Relaxed surfaces of CeMnSi2 (Cmcm)

Miller indices refer to the conventional cell with roughly a = 4.1 Å, b = 17.5 Å, c = 4.0 Å. A slab's termination, or an adsorbate's site, needn't be the most stable one. Unless it was free, the lattice is the bulk crystal's, which may come from another functional.

A (131) slab (6 Ce, 6 Mn and 12 Si atoms), relaxed in RPBE:
24
Lattice="5.7687 0 0 1.3487 9.7756 0 0 0 22.1479" pbc="T T F"
Si 5.089 4.774 7.87
Si 6.595 8.643 7.968
Ce 2.178 5.875 8.395
Mn 0.785 2.973 8.618
Mn 3.642 2.961 8.601
Si 5 7.024 8.622
Ce 3.602 9.722 8.586
Si 5.111 1.022 9.088
Si 2.23 3.572 10.52
Si 3.691 7.407 10.636
Ce 5.132 4.744 11.033
Mn 0.77 1.662 11.069
Mn 3.775 1.733 11.079
Ce 6.531 8.428 11.115
Si 2.202 5.764 11.513
Si 3.664 9.599 11.629
Si 5.202 2.374 13.06
Mn 0.903 0.434 13.547
Mn 3.76 0.423 13.53
Si 0.894 6.147 13.526
Ce 2.292 3.45 13.562
Ce 3.716 7.297 13.753
Si 5.067 4.528 14.18
Si 6.573 8.397 14.278

A (131) slab with N added as an adsorbate (6 Ce, 6 Mn, 1 N and 12 Si atoms, net moment 0.5 μB), relaxed in RPBE with the first 13 atoms held:
25
Lattice="5.7687 0 0 1.3487 9.7756 0 0 0 22.1479" pbc="T T F"
Si 5.089 4.774 6.62
Si 6.595 8.643 6.718
Ce 2.178 5.875 7.145
Ce 3.602 9.722 7.336
Mn 0.785 2.973 7.368
Mn 3.642 2.961 7.351
Si 5 7.024 7.372
Si 5.111 1.022 7.838
Si 2.23 3.572 9.27
Si 3.691 7.407 9.386
Mn 0.77 1.662 9.819
Mn 3.775 1.733 9.829
Ce 5.132 4.744 9.783
Ce 6.532 8.449 9.853
Si 2.215 5.769 10.274
Si 3.665 9.586 10.362
Si 5.196 2.368 11.781
Mn 0.923 0.493 12.281
Mn 3.713 0.492 12.279
Si 0.897 6.191 12.273
Ce 2.283 3.377 12.446
Ce 3.72 7.331 12.509
Si 5.079 4.543 12.904
Si 6.564 8.481 12.947
N 2.317 1.274 13.15
